Relaxed point defects in MgGeAl2O6 (R3)

Each is one defect in a periodic cell, named by the atoms that it adds and removes. Nearby atoms may have rearranged, and its site needn't be the most stable one. Unless it was free, the lattice is the bulk crystal's, which may come from another functional.

One interstitial H atom (Al14Ge7HMg7O42, net moment 1 μB), relaxed in r2SCAN with the lattice free:
71
Lattice="4.8777 5.6345 4.4218 7.3283 -1.4077 -4.4358 -2.4389 7.0531 -4.4344" pbc="T T T"
O 5.501 4.107 -7.753
O 3.282 5.871 -7.737
O 5.885 6.941 -7.708
Ge 4.897 5.628 -6.873
O 6.577 2.749 -5.571
O 4.12 4.318 -5.6
O 6.417 5.606 -5.607
O 4.158 6.986 -5.599
O 6.563 8.555 -5.622
O 1.646 5.652 -5.535
Al 4.905 8.461 -4.767
Al 2.458 4.246 -4.72
Al 7.324 4.232 -4.716
Mg 0.015 5.706 -4.206
Mg 7.322 1.413 -4.059
Mg 4.878 5.629 -4.112
Mg 7.321 9.889 -4.12
O 5.499 9.687 -3.394
O 5.499 1.318 -3.297
O 3.255 3.057 -3.323
O 8.152 3.052 -3.306
O 0.968 4.112 -3.305
O 5.884 4.104 -3.309
O 3.06 5.533 -3.285
O 7.935 5.532 -3.31
O 5.725 7.235 -3.33
O 0.828 7.288 -3.304
O 3.434 8.333 -3.294
O 8.312 8.338 -3.315
Ge 0.011 2.816 -2.352
Ge 4.869 2.823 -2.439
Ge 9.768 2.819 -2.446
Ge 2.428 7.04 -2.43
Ge 7.329 7.033 -2.432
Al 4.903 8.388 -2.09
Al 4.903 -0.003 -1.974
Al 2.43 4.242 -2.011
Al 7.321 4.226 -2.008
Al -0.008 8.447 -2.006
Al 9.778 8.458 -1.986
O 4.088 1.507 -1.178
O 6.412 2.797 -1.178
O 4.117 4.145 -1.186
O 9.019 4.158 -1.168
O 1.648 5.733 -1.164
O 6.539 5.734 -1.175
O 3.972 6.995 -1.182
O 8.845 7.042 -1.178
O 6.565 8.392 -1.197
O 1.544 11.245 -1.184
O 1.62 0.025 -1.098
O 1.528 2.833 -1.148
O 11.421 5.737 -1.147
O 1.657 8.372 -1.146
O 4.062 9.64 -0.911
Al 2.427 1.436 -0.276
Al 4.862 5.62 -0.3
Al 9.766 5.658 -0.294
Al 2.299 9.856 -0.236
H 4.28 9.117 -0.112
Mg 4.872 2.803 0.309
Mg 2.432 7.026 0.335
Mg 7.294 7.076 0.31
O 5.644 4.489 1.034
O 8.366 5.559 1.047
O 3.048 2.717 1.114
O 3.424 5.52 1.137
O 5.478 6.969 1.129
O 3.245 8.632 1.202
Ge 7.346 4.271 1.806
Al 4.89 5.649 2.434
